Relaxed structures from a DFT study of an adlayer of acac on Mo(321)

They can include metastable forms and reference structures, such as a clean host or a free molecule. Learned potentials proposed many of the starting structures, and made any amorphous part.

A slab (C5H7Mo66O2), relaxed in rev-vdW-DF2 with the first 30 atoms held:
80
Lattice="9.9571 0 0 -1.9914 11.1768 0 0 0 27.5" pbc="T T F"
Mo 0 0 6
Mo 7.966 1.863 6
Mo 5.974 3.726 6
Mo 3.983 5.588 6
Mo 1.991 7.451 6
Mo 0 9.314 6
Mo 2.987 0.532 6.841
Mo 0.996 2.395 6.841
Mo 8.961 4.258 6.841
Mo 6.97 6.121 6.841
Mo 4.978 7.983 6.841
Mo 2.987 9.846 6.841
Mo 5.974 1.065 7.683
Mo 3.983 2.927 7.683
Mo 1.991 4.79 7.683
Mo 0 6.653 7.683
Mo 7.966 8.516 7.683
Mo 5.974 10.379 7.683
Mo 8.961 1.597 8.525
Mo 6.97 3.46 8.525
Mo 4.978 5.322 8.525
Mo 2.987 7.185 8.525
Mo 0.996 9.048 8.525
Mo -0.996 10.911 8.525
Mo 3.983 0.266 9.366
Mo 1.991 2.129 9.366
Mo 0 3.992 9.366
Mo 7.966 5.854 9.366
Mo 5.974 7.717 9.366
Mo 3.983 9.58 9.366
Mo 6.99 0.799 10.213
Mo 4.999 2.666 10.213
Mo 3.001 4.523 10.223
Mo 1.013 6.383 10.227
Mo -0.973 8.241 10.215
Mo 6.985 10.102 10.211
Mo 5.993 5.04 11.032
Mo 4.017 6.891 11.045
Mo 0.034 1.312 11.064
Mo 8.001 3.181 11.077
Mo 2.037 8.755 11.07
Mo 0.042 10.616 11.067
Mo 3.023 1.838 11.902
Mo 1.036 3.715 11.901
Mo -0.961 5.58 11.926
Mo 6.987 7.44 11.921
Mo 4.991 9.298 11.867
Mo 3.029 11.171 11.89
Mo 4.005 4.246 12.75
Mo 7.991 0.496 12.767
Mo 5.996 2.399 12.781
Mo 2.045 6.106 12.782
Mo 0.046 7.96 12.786
Mo 7.969 9.828 12.764
Mo 0.961 1.081 13.477
Mo 8.949 2.918 13.489
Mo 6.936 4.774 13.545
Mo 2.995 8.57 13.462
Mo 0.964 10.41 13.482
Mo 5.04 6.69 13.57
Mo 3.948 1.568 14.215
Mo 1.971 3.432 14.206
Mo 3.981 10.888 14.211
Mo -0.056 5.257 14.278
Mo 8.065 7.285 14.267
Mo 5.971 9.066 14.335
C 6.038 5.643 15.619
C 7.356 4.999 15.762
O 8.498 5.825 15.784
C 5.694 7.08 15.811
O 6.784 7.987 15.896
H 5.234 4.985 15.967
H 6.613 3.127 16.543
H 8.389 3.252 16.518
C 7.458 3.813 16.695
H 3.745 6.733 16.68
H 4.329 8.405 16.849
C 4.638 7.349 16.865
H 7.456 4.161 17.744
H 5.035 7.115 17.869

A slab (C5H7Mo66O2), relaxed in rev-vdW-DF2 with the first 30 atoms held:
80
Lattice="9.9571 0 0 -1.9914 11.1768 0 0 0 27.5" pbc="T T F"
Mo 0 0 6
Mo 7.966 1.863 6
Mo 5.974 3.726 6
Mo 3.983 5.588 6
Mo 1.991 7.451 6
Mo 0 9.314 6
Mo 2.987 0.532 6.841
Mo 0.996 2.395 6.841
Mo 8.961 4.258 6.841
Mo 6.97 6.121 6.841
Mo 4.978 7.983 6.841
Mo 2.987 9.846 6.841
Mo 5.974 1.065 7.683
Mo 3.983 2.927 7.683
Mo 1.991 4.79 7.683
Mo 0 6.653 7.683
Mo 7.966 8.516 7.683
Mo 5.974 10.379 7.683
Mo 8.961 1.597 8.525
Mo 6.97 3.46 8.525
Mo 4.978 5.322 8.525
Mo 2.987 7.185 8.525
Mo 0.996 9.048 8.525
Mo -0.996 10.911 8.525
Mo 3.983 0.266 9.366
Mo 1.991 2.129 9.366
Mo 0 3.992 9.366
Mo 7.966 5.854 9.366
Mo 5.974 7.717 9.366
Mo 3.983 9.58 9.366
Mo 6.987 0.798 10.211
Mo 4.999 2.666 10.214
Mo 3.009 4.524 10.218
Mo 1.018 6.385 10.218
Mo -0.978 8.241 10.218
Mo 6.985 10.104 10.22
Mo 0.038 1.303 11.066
Mo 8.001 3.169 11.066
Mo 6.015 5.035 11.072
Mo 4.025 6.901 11.074
Mo 2.026 8.759 11.067
Mo 0.035 10.615 11.065
Mo 4.984 0.004 11.854
Mo 3.022 1.848 11.898
Mo 1.03 3.707 11.905
Mo -0.961 5.571 11.9
Mo 6.993 7.447 11.923
Mo 4.977 9.326 11.883
Mo 7.967 0.5 12.761
Mo 5.988 2.361 12.771
Mo 4.002 4.244 12.767
Mo 2.014 6.108 12.773
Mo 0.013 7.96 12.791
Mo 7.954 9.826 12.764
Mo 0.955 1.084 13.473
Mo 8.93 2.942 13.473
Mo 6.949 4.817 13.484
Mo 4.965 6.703 13.47
Mo 2.994 8.572 13.463
Mo 0.991 10.412 13.467
Mo 3.979 1.556 14.217
Mo 1.957 3.429 14.216
Mo -0.031 5.294 14.233
Mo 7.998 7.133 14.283
Mo 4 10.919 14.309
Mo 5.96 9.042 14.362
O 7.316 8.388 15.868
O 5.286 10.284 15.922
H 7.431 1.616 16.841
H -0.142 8.639 16.795
C 7.731 8.998 16.96
C 5.915 10.73 16.991
C -0.953 8.478 17.531
C 7.062 10.106 17.489
C 7.338 0.797 17.58
H -1.019 7.389 17.689
H 6.26 0.671 17.776
H 7.502 10.552 18.381
H 7.848 1.087 18.505
H -0.691 8.973 18.473

A slab (C5H7Mo66O2), relaxed in rev-vdW-DF2 with the first 30 atoms held:
80
Lattice="9.9571 0 0 -1.9914 11.1768 0 0 0 27.5" pbc="T T F"
Mo 0 0 6
Mo 7.966 1.863 6
Mo 5.974 3.726 6
Mo 3.983 5.588 6
Mo 1.991 7.451 6
Mo 0 9.314 6
Mo 2.987 0.532 6.841
Mo 0.996 2.395 6.841
Mo 8.961 4.258 6.841
Mo 6.97 6.121 6.841
Mo 4.978 7.983 6.841
Mo 2.987 9.846 6.841
Mo 5.974 1.065 7.683
Mo 3.983 2.927 7.683
Mo 1.991 4.79 7.683
Mo 0 6.653 7.683
Mo 7.966 8.516 7.683
Mo 5.974 10.379 7.683
Mo 8.961 1.597 8.525
Mo 6.97 3.46 8.525
Mo 4.978 5.322 8.525
Mo 2.987 7.185 8.525
Mo 0.996 9.048 8.525
Mo -0.996 10.911 8.525
Mo 3.983 0.266 9.366
Mo 1.991 2.129 9.366
Mo 0 3.992 9.366
Mo 7.966 5.854 9.366
Mo 5.974 7.717 9.366
Mo 3.983 9.58 9.366
Mo 6.984 0.789 10.223
Mo 4.999 2.66 10.215
Mo 3.011 4.527 10.213
Mo 1.022 6.387 10.218
Mo -0.972 8.251 10.221
Mo 6.988 10.103 10.219
Mo 0.034 1.299 11.066
Mo 8.005 3.164 11.065
Mo 6.012 5.022 11.066
Mo 4.028 6.898 11.068
Mo 2.033 8.759 11.072
Mo 0.039 10.623 11.071
Mo 4.976 0.022 11.894
Mo 3.003 1.859 11.859
Mo 1.024 3.713 11.894
Mo -0.959 5.57 11.9
Mo 7.006 7.436 11.891
Mo 4.998 9.318 11.931
Mo 7.975 0.521 12.755
Mo 5.988 2.345 12.783
Mo 4 4.199 12.764
Mo 2.022 6.106 12.766
Mo 0.022 7.974 12.768
Mo 7.965 9.825 12.788
Mo 0.992 1.101 13.464
Mo 8.928 2.946 13.468
Mo 6.943 4.802 13.472
Mo 4.976 6.677 13.467
Mo 2.973 8.535 13.458
Mo 0.99 10.436 13.46
Mo 1.941 3.455 14.202
Mo -0.032 5.294 14.217
Mo 7.948 7.146 14.22
Mo 5.988 8.992 14.293
Mo 4.012 1.586 14.405
Mo 3.853 10.884 14.415
O 5.263 10.103 15.95
C 5.319 1.001 16.345
O 4.141 1.757 16.342
H 6.64 2.7 16.303
H 4.313 7.609 16.333
C 4.045 9.75 16.47
C 3.108 10.774 16.654
H 7.447 1.174 16.763
C 6.523 1.758 16.857
H 2.095 10.481 16.943
C 3.849 8.36 16.992
H 2.781 8.124 17.097
H 6.361 1.996 17.923
H 4.324 8.279 17.985

A slab (C10H14Mo66O4), relaxed in rev-vdW-DF2 with the first 30 atoms held:
94
Lattice="9.9571 0 0 -1.9914 11.1768 0 0 0 27.5" pbc="T T F"
Mo 0 0 6
Mo 7.966 1.863 6
Mo 5.974 3.726 6
Mo 3.983 5.588 6
Mo 1.991 7.451 6
Mo 0 9.314 6
Mo 2.987 0.532 6.841
Mo 0.996 2.395 6.841
Mo 8.961 4.258 6.841
Mo 6.97 6.121 6.841
Mo 4.978 7.983 6.841
Mo 2.987 9.846 6.841
Mo 5.974 1.065 7.683
Mo 3.983 2.927 7.683
Mo 1.991 4.79 7.683
Mo 0 6.653 7.683
Mo 7.966 8.516 7.683
Mo 5.974 10.379 7.683
Mo 8.961 1.597 8.525
Mo 6.97 3.46 8.525
Mo 4.978 5.322 8.525
Mo 2.987 7.185 8.525
Mo 0.996 9.048 8.525
Mo -0.996 10.911 8.525
Mo 3.983 0.266 9.366
Mo 1.991 2.129 9.366
Mo 0 3.992 9.366
Mo 7.966 5.854 9.366
Mo 5.974 7.717 9.366
Mo 3.983 9.58 9.366
Mo 6.989 0.806 10.223
Mo 5.001 2.667 10.208
Mo 2.994 4.521 10.219
Mo 1.015 6.394 10.223
Mo -0.973 8.255 10.208
Mo 6.977 10.11 10.219
Mo 0.031 1.316 11.042
Mo 5.993 5.041 11.03
Mo 4.014 6.904 11.042
Mo 0.019 10.63 11.03
Mo 8.006 3.18 11.073
Mo 2.032 8.769 11.073
Mo 5.016 0.003 11.91
Mo 3.003 1.852 11.914
Mo 1.009 3.722 11.856
Mo -0.958 5.591 11.91
Mo 6.986 7.441 11.914
Mo 4.991 9.311 11.855
Mo 3.989 4.245 12.737
Mo 7.971 9.834 12.737
Mo 8.017 0.493 12.779
Mo 6.015 2.393 12.789
Mo 2.043 6.082 12.779
Mo 0.041 7.982 12.789
Mo 8.982 2.95 13.461
Mo 3.008 8.539 13.461
Mo 1.055 1.107 13.581
Mo 6.933 4.78 13.552
Mo 5.038 6.696 13.581
Mo 0.958 10.368 13.552
Mo 4.08 1.698 14.251
Mo 1.964 3.444 14.334
Mo -0.036 5.247 14.268
Mo 8.063 7.287 14.251
Mo 5.947 9.032 14.334
Mo 3.946 10.835 14.268
C 2.063 0.098 15.604
C 6.045 5.687 15.603
O 4.525 0.236 15.768
C 1.765 1.547 15.834
C 7.351 5.012 15.752
O 8.507 5.824 15.767
C 5.748 7.136 15.833
C 1.378 10.6 15.752
O 2.878 2.431 15.9
O 6.861 8.02 15.9
H 5.229 5.054 15.972
H -0.744 10.642 15.973
H 8.306 3.221 16.499
H 2.334 8.81 16.5
H 6.532 3.205 16.604
H 0.56 8.793 16.605
C 7.423 3.842 16.704
C 1.45 9.43 16.704
H -0.151 1.245 16.791
H 3.831 6.835 16.788
C 0.777 1.812 16.953
H 0.527 2.882 17.005
C 4.759 7.402 16.951
H 4.51 8.472 17.003
H 7.487 4.208 17.746
H 1.514 9.797 17.747
H 1.216 1.513 17.922
H 5.197 7.102 17.921

A slab (C10H14Mo66O4), relaxed in rev-vdW-DF2 with the first 30 atoms held:
94
Lattice="9.9571 0 0 -1.9914 11.1768 0 0 0 27.5" pbc="T T F"
Mo 0 0 6
Mo 7.966 1.863 6
Mo 5.974 3.726 6
Mo 3.983 5.588 6
Mo 1.991 7.451 6
Mo 0 9.314 6
Mo 2.987 0.532 6.841
Mo 0.996 2.395 6.841
Mo 8.961 4.258 6.841
Mo 6.97 6.121 6.841
Mo 4.978 7.983 6.841
Mo 2.987 9.846 6.841
Mo 5.974 1.065 7.683
Mo 3.983 2.927 7.683
Mo 1.991 4.79 7.683
Mo 0 6.653 7.683
Mo 7.966 8.516 7.683
Mo 5.974 10.379 7.683
Mo 8.961 1.597 8.525
Mo 6.97 3.46 8.525
Mo 4.978 5.322 8.525
Mo 2.987 7.185 8.525
Mo 0.996 9.048 8.525
Mo -0.996 10.911 8.525
Mo 3.983 0.266 9.366
Mo 1.991 2.129 9.366
Mo 0 3.992 9.366
Mo 7.966 5.854 9.366
Mo 5.974 7.717 9.366
Mo 3.983 9.58 9.366
Mo 6.987 0.8 10.219
Mo 4.992 2.668 10.216
Mo 2.997 4.532 10.217
Mo 1.012 6.399 10.224
Mo -0.973 8.251 10.218
Mo 6.988 10.109 10.216
Mo 5.99 5.041 11.026
Mo 4.016 6.895 11.042
Mo 0.031 1.316 11.058
Mo 7.999 3.18 11.072
Mo 2.04 8.761 11.07
Mo 0.049 10.626 11.071
Mo 1.005 3.741 11.846
Mo 5.005 0.014 11.909
Mo 2.986 1.875 11.879
Mo -0.966 5.588 11.917
Mo 6.982 7.445 11.914
Mo 4.989 9.302 11.86
Mo 3.98 4.226 12.742
Mo 7.979 0.483 12.784
Mo 5.966 2.389 12.776
Mo 2.028 6.082 12.78
Mo 0.036 7.963 12.784
Mo 7.965 9.825 12.767
Mo 0.997 1.11 13.451
Mo 8.975 2.932 13.462
Mo 6.933 4.764 13.532
Mo 3.001 8.575 13.459
Mo 0.984 10.436 13.461
Mo 5.044 6.678 13.565
Mo 1.988 3.456 14.303
Mo -0.039 5.237 14.273
Mo 8.052 7.28 14.264
Mo 5.963 9.05 14.349
Mo 4.012 10.852 14.282
Mo 3.969 1.612 14.365
C 6.052 5.616 15.616
C 7.384 4.99 15.738
O 8.518 5.834 15.78
C 5.689 7.048 15.807
O 5.163 0.789 15.908
O 3.16 2.719 15.95
O 6.769 7.967 15.918
H 5.262 4.946 15.973
H 6.673 3.108 16.517
H 8.449 3.26 16.482
C 7.508 3.804 16.667
H 3.741 6.655 16.651
C 4.614 7.293 16.849
H 4.272 8.338 16.813
C 5.229 1.032 17.203
C 3.383 2.733 17.25
H 7.261 0.429 17.453
H 2.611 4.688 17.647
H 7.503 4.146 17.721
C 4.373 1.94 17.835
C 6.282 0.274 17.938
H 1.447 3.379 17.878
H 5.003 7.079 17.863
H 4.085 10.367 17.889
C 2.506 3.656 18.026
H 4.5 2.048 18.912
H 6.342 0.577 18.99
H 2.738 3.64 19.097

A slab (C10H14Mo66O4), relaxed in rev-vdW-DF2 with the first 30 atoms held:
94
Lattice="9.9571 0 0 -1.9914 11.1768 0 0 0 27.5" pbc="T T F"
Mo 0 0 6
Mo 7.966 1.863 6
Mo 5.974 3.726 6
Mo 3.983 5.588 6
Mo 1.991 7.451 6
Mo 0 9.314 6
Mo 2.987 0.532 6.841
Mo 0.996 2.395 6.841
Mo 8.961 4.258 6.841
Mo 6.97 6.121 6.841
Mo 4.978 7.983 6.841
Mo 2.987 9.846 6.841
Mo 5.974 1.065 7.683
Mo 3.983 2.927 7.683
Mo 1.991 4.79 7.683
Mo 0 6.653 7.683
Mo 7.966 8.516 7.683
Mo 5.974 10.379 7.683
Mo 8.961 1.597 8.525
Mo 6.97 3.46 8.525
Mo 4.978 5.322 8.525
Mo 2.987 7.185 8.525
Mo 0.996 9.048 8.525
Mo -0.996 10.911 8.525
Mo 3.983 0.266 9.366
Mo 1.991 2.129 9.366
Mo 0 3.992 9.366
Mo 7.966 5.854 9.366
Mo 5.974 7.717 9.366
Mo 3.983 9.58 9.366
Mo 6.989 0.798 10.223
Mo 5.004 2.669 10.219
Mo 3.007 4.525 10.215
Mo 1.015 6.386 10.223
Mo -0.97 8.257 10.218
Mo 6.99 10.114 10.215
Mo 0.04 1.307 11.064
Mo 8.01 3.169 11.068
Mo 6.012 5.028 11.066
Mo 4.023 6.895 11.064
Mo 2.035 8.758 11.068
Mo 0.038 10.616 11.066
Mo 3 1.859 11.848
Mo 6.983 7.448 11.848
Mo 4.973 0.024 11.891
Mo 1.005 3.736 11.913
Mo 8.956 5.613 11.891
Mo 4.987 9.324 11.913
Mo 7.974 0.519 12.744
Mo 2 6.108 12.743
Mo 5.98 2.351 12.772
Mo 3.972 4.192 12.769
Mo 0.006 7.939 12.771
Mo 7.955 9.781 12.769
Mo 1.012 1.108 13.449
Mo 4.995 6.696 13.449
Mo 8.946 2.945 13.452
Mo 6.969 4.833 13.454
Mo 2.972 8.534 13.451
Mo 0.994 10.421 13.453
Mo 1.99 3.429 14.267
Mo 5.973 9.018 14.266
Mo 3.99 1.569 14.406
Mo -0.117 5.306 14.411
Mo 7.973 7.158 14.405
Mo 3.865 10.893 14.411
O 1.353 4.609 15.916
O 5.334 10.195 15.917
H 0.585 8.331 16.25
C 5.305 0.985 16.32
H 0.363 2.059 16.339
H 6.556 2.737 16.255
C -0.666 6.579 16.319
O 8.075 7.279 16.35
H 4.352 7.642 16.339
O 4.089 1.685 16.351
C 0.192 4.21 16.522
C 4.173 9.793 16.521
H 7.418 1.244 16.732
C -0.802 5.172 16.689
H 1.447 6.839 16.727
C 3.177 10.754 16.689
C 6.476 1.799 16.826
C 0.505 7.394 16.822
H 8.174 4.838 17.042
H 2.197 10.418 17.04
C 0.139 2.83 17.096
C 4.121 8.413 17.095
H 9.114 2.621 17.537
H 3.137 8.201 17.53
H 6.307 2.044 17.891
H 0.908 2.749 17.883
H 0.339 7.641 17.887
H 4.885 8.334 17.887

A slab (C10H14Mo66O4), relaxed in rev-vdW-DF2 with the first 30 atoms held:
94
Lattice="9.9571 0 0 -1.9914 11.1768 0 0 0 27.5" pbc="T T F"
Mo 0 0 6
Mo 7.966 1.863 6
Mo 5.974 3.726 6
Mo 3.983 5.588 6
Mo 1.991 7.451 6
Mo 0 9.314 6
Mo 2.987 0.532 6.841
Mo 0.996 2.395 6.841
Mo 8.961 4.258 6.841
Mo 6.97 6.121 6.841
Mo 4.978 7.983 6.841
Mo 2.987 9.846 6.841
Mo 5.974 1.065 7.683
Mo 3.983 2.927 7.683
Mo 1.991 4.79 7.683
Mo 0 6.653 7.683
Mo 7.966 8.516 7.683
Mo 5.974 10.379 7.683
Mo 8.961 1.597 8.525
Mo 6.97 3.46 8.525
Mo 4.978 5.322 8.525
Mo 2.987 7.185 8.525
Mo 0.996 9.048 8.525
Mo -0.996 10.911 8.525
Mo 3.983 0.266 9.366
Mo 1.991 2.129 9.366
Mo 0 3.992 9.366
Mo 7.966 5.854 9.366
Mo 5.974 7.717 9.366
Mo 3.983 9.58 9.366
Mo 6.984 0.804 10.224
Mo 4.999 2.668 10.215
Mo 3.005 4.521 10.214
Mo 1.018 6.395 10.212
Mo -0.977 8.254 10.218
Mo 6.977 10.109 10.225
Mo 0.031 1.303 11.037
Mo 0.013 10.628 11.027
Mo 8.008 3.169 11.065
Mo 6.022 5.034 11.066
Mo 4.022 6.91 11.067
Mo 2.023 8.78 11.075
Mo 4.984 0.02 11.882
Mo 2.996 1.854 11.911
Mo 1.006 3.713 11.86
Mo -0.952 5.582 11.883
Mo 6.993 7.446 11.915
Mo 4.984 9.336 11.881
Mo 7.957 9.821 12.747
Mo 7.993 0.499 12.766
Mo 6.002 2.355 12.791
Mo 3.98 4.237 12.764
Mo 2.018 6.088 12.764
Mo 0.02 7.969 12.793
Mo 8.957 2.973 13.452
Mo 6.948 4.823 13.481
Mo 4.961 6.697 13.456
Mo 3.017 8.543 13.463
Mo 0.982 10.385 13.528
Mo 1.04 1.091 13.554
Mo -0.007 5.288 14.226
Mo 4.077 1.67 14.289
Mo 1.98 3.489 14.313
Mo 7.968 7.103 14.268
Mo 5.994 9.066 14.368
Mo 3.93 10.86 14.353
C 2.02 0.029 15.619
C 1.361 10.594 15.746
O 4.467 0.282 15.849
C 1.652 1.458 15.788
O 2.733 2.384 15.882
O 7.181 8.213 15.908
O 5.266 10.202 15.944
H -0.768 10.532 15.956
H 0.692 8.651 16.404
H 2.451 8.871 16.482
C 1.483 9.377 16.637
H 9.67 1.072 16.65
C 0.583 1.72 16.831
H 0.242 2.766 16.789
C 7.232 8.421 17.209
C 5.575 10.303 17.221
H 7.113 1.193 17.46
H -0.838 7.459 17.524
H 1.409 9.67 17.703
H 0.976 1.516 17.846
C 6.494 9.437 17.823
H 5.797 0.118 17.914
H 7.71 6.46 17.893
C 6.891 0.232 17.959
C 8.111 7.487 17.97
H 6.65 9.568 18.894
H 7.222 0.281 19.003
H 8.185 7.765 19.028

A slab (C15H21Mo66O6), relaxed in rev-vdW-DF2 with the first 30 atoms held:
108
Lattice="9.9571 0 0 -1.9914 11.1768 0 0 0 27.5" pbc="T T F"
Mo 0 0 6
Mo 7.966 1.863 6
Mo 5.974 3.726 6
Mo 3.983 5.588 6
Mo 1.991 7.451 6
Mo 0 9.314 6
Mo 2.987 0.532 6.841
Mo 0.996 2.395 6.841
Mo 8.961 4.258 6.841
Mo 6.97 6.121 6.841
Mo 4.978 7.983 6.841
Mo 2.987 9.846 6.841
Mo 5.974 1.065 7.683
Mo 3.983 2.927 7.683
Mo 1.991 4.79 7.683
Mo 0 6.653 7.683
Mo 7.966 8.516 7.683
Mo 5.974 10.379 7.683
Mo 8.961 1.597 8.525
Mo 6.97 3.46 8.525
Mo 4.978 5.322 8.525
Mo 2.987 7.185 8.525
Mo 0.996 9.048 8.525
Mo -0.996 10.911 8.525
Mo 3.983 0.266 9.366
Mo 1.991 2.129 9.366
Mo 0 3.992 9.366
Mo 7.966 5.854 9.366
Mo 5.974 7.717 9.366
Mo 3.983 9.58 9.366
Mo 6.989 0.812 10.222
Mo 5.003 2.674 10.219
Mo 3.008 4.522 10.221
Mo 1.014 6.391 10.226
Mo -0.98 8.257 10.218
Mo 6.979 10.117 10.224
Mo 0.035 1.306 11.038
Mo 0.011 10.626 11.023
Mo 8.021 3.176 11.066
Mo 6.017 5.036 11.066
Mo 4.024 6.91 11.066
Mo 2.024 8.776 11.067
Mo 4.983 0.023 11.861
Mo 2.995 1.858 11.908
Mo 1.006 3.724 11.891
Mo -0.991 5.612 11.863
Mo 6.973 7.469 11.896
Mo 4.982 9.337 11.864
Mo 7.987 0.5 12.754
Mo 6.003 2.359 12.779
Mo 3.98 4.225 12.783
Mo 2.002 6.085 12.753
Mo -0.021 7.936 12.801
Mo 7.945 9.801 12.754
Mo 8.987 2.991 13.446
Mo 6.973 4.829 13.432
Mo 3.01 8.536 13.448
Mo 4.988 6.721 13.459
Mo 0.998 10.367 13.491
Mo 1.053 1.084 13.556
Mo 4.051 1.643 14.296
Mo 3.928 10.864 14.314
Mo 2.045 3.485 14.363
Mo 0.007 5.295 14.366
Mo 7.962 7.163 14.394
Mo 6.001 9.06 14.395
C 1.435 10.51 15.725
C 0.083 11.051 15.651
O 4.498 0.246 15.834
C 1.656 1.284 15.779
O 2.721 2.225 15.906
O 5.191 10.247 15.917
H -0.692 10.335 15.941
O 1.244 4.709 15.959
O 8.774 5.944 15.959
O 7.241 8.434 15.992
H 0.972 8.462 16.254
H 2.697 8.863 16.331
C 1.682 9.251 16.53
H 9.695 0.77 16.584
H 0.071 2.507 16.646
C 0.525 1.514 16.761
H 6.675 4.639 17.042
H 6.977 1.421 17.119
C 8.646 5.411 17.162
C 7.41 8.89 17.224
C 5.54 10.548 17.154
C 1.079 4.726 17.275
H -0.618 7.961 17.349
H 6.731 6.295 17.647
H 1.605 9.456 17.617
C 7.253 5.326 17.691
H 5.754 0.377 17.833
C 6.841 0.538 17.773
H 0.88 1.402 17.806
H 2.697 3.436 17.819
C -0.177 4.953 17.842
H 3.086 5.16 17.83
C 6.578 9.866 17.78
C -1.376 8.389 18.01
C 2.297 4.429 18.081
H -0.925 9.213 18.583
H 7.234 4.943 18.719
H 8.289 7.608 18.732
H 7.248 0.756 18.768
H 6.83 10.188 18.791
H -0.286 4.734 18.906
H 2.088 4.482 19.157

A slab (C15H21Mo66O6), relaxed in rev-vdW-DF2 with the first 30 atoms held:
108
Lattice="9.9571 0 0 -1.9914 11.1768 0 0 0 27.5" pbc="T T F"
Mo 0 0 6
Mo 7.966 1.863 6
Mo 5.974 3.726 6
Mo 3.983 5.588 6
Mo 1.991 7.451 6
Mo 0 9.314 6
Mo 2.987 0.532 6.841
Mo 0.996 2.395 6.841
Mo 8.961 4.258 6.841
Mo 6.97 6.121 6.841
Mo 4.978 7.983 6.841
Mo 2.987 9.846 6.841
Mo 5.974 1.065 7.683
Mo 3.983 2.927 7.683
Mo 1.991 4.79 7.683
Mo 0 6.653 7.683
Mo 7.966 8.516 7.683
Mo 5.974 10.379 7.683
Mo 8.961 1.597 8.525
Mo 6.97 3.46 8.525
Mo 4.978 5.322 8.525
Mo 2.987 7.185 8.525
Mo 0.996 9.048 8.525
Mo -0.996 10.911 8.525
Mo 3.983 0.266 9.366
Mo 1.991 2.129 9.366
Mo 0 3.992 9.366
Mo 7.966 5.854 9.366
Mo 5.974 7.717 9.366
Mo 3.983 9.58 9.366
Mo 6.989 0.815 10.224
Mo 5.005 2.677 10.222
Mo 3.008 4.514 10.215
Mo 1.013 6.386 10.226
Mo -0.979 8.255 10.215
Mo 6.976 10.122 10.218
Mo 0.03 1.314 11.041
Mo 0.007 10.624 11.017
Mo 8.019 3.178 11.075
Mo 6.021 5.042 11.063
Mo 4.015 6.903 11.065
Mo 2.023 8.78 11.06
Mo 4.976 0.025 11.863
Mo 2.995 1.848 11.898
Mo 1.004 3.72 11.909
Mo -0.989 5.614 11.885
Mo 6.963 7.478 11.88
Mo 4.977 9.34 11.861
Mo 2.021 6.106 12.725
Mo 7.934 9.803 12.746
Mo 7.984 0.504 12.756
Mo 5.997 2.362 12.784
Mo 3.988 4.218 12.77
Mo -0.021 7.933 12.792
Mo 6.988 4.862 13.449
Mo 3.01 8.535 13.448
Mo 8.992 2.97 13.482
Mo 4.991 6.737 13.456
Mo 0.981 10.349 13.483
Mo 1.052 1.069 13.551
Mo 4.026 1.632 14.302
Mo 2.078 3.501 14.342
Mo 3.902 10.866 14.311
Mo -0.061 5.246 14.42
Mo 7.966 7.184 14.4
Mo 5.98 9.075 14.395
C 0.033 11.034 15.63
C 1.38 10.472 15.711
O 4.45 0.202 15.827
C 1.621 1.263 15.78
O 1.581 4.909 15.796
O 2.674 2.208 15.905
H -0.747 10.322 15.915
O 5.199 10.287 15.911
H 6.816 4.898 16.038
O -0.913 6.347 15.959
O 7.135 8.371 16.016
H 0.812 8.465 16.31
H 2.562 8.766 16.345
C 8.956 5.004 16.45
H 9.638 0.758 16.543
C 1.575 9.221 16.544
H 0.057 2.499 16.639
C 0.476 1.49 16.743
H 7.517 3.423 16.747
C 7.562 4.521 16.766
C 1.318 4.79 17.127
H 6.855 1.351 17.221
C 5.466 10.491 17.182
C 7.204 8.698 17.295
C 0.018 4.79 17.492
H 1.525 9.467 17.624
H 3.129 3.826 17.713
H -0.794 7.912 17.725
C 6.741 0.443 17.838
H 0.818 1.363 17.79
H 7.228 4.854 17.771
C 6.412 9.71 17.843
H 5.658 0.25 17.884
H 3.148 5.596 17.876
C 2.521 4.698 18.002
C 8.161 7.954 18.169
H 7.837 6.908 18.29
H -0.273 4.643 18.537
H 7.133 0.631 18.845
H 6.572 9.932 18.898
H 2.232 4.61 19.057
H 8.21 8.421 19.16
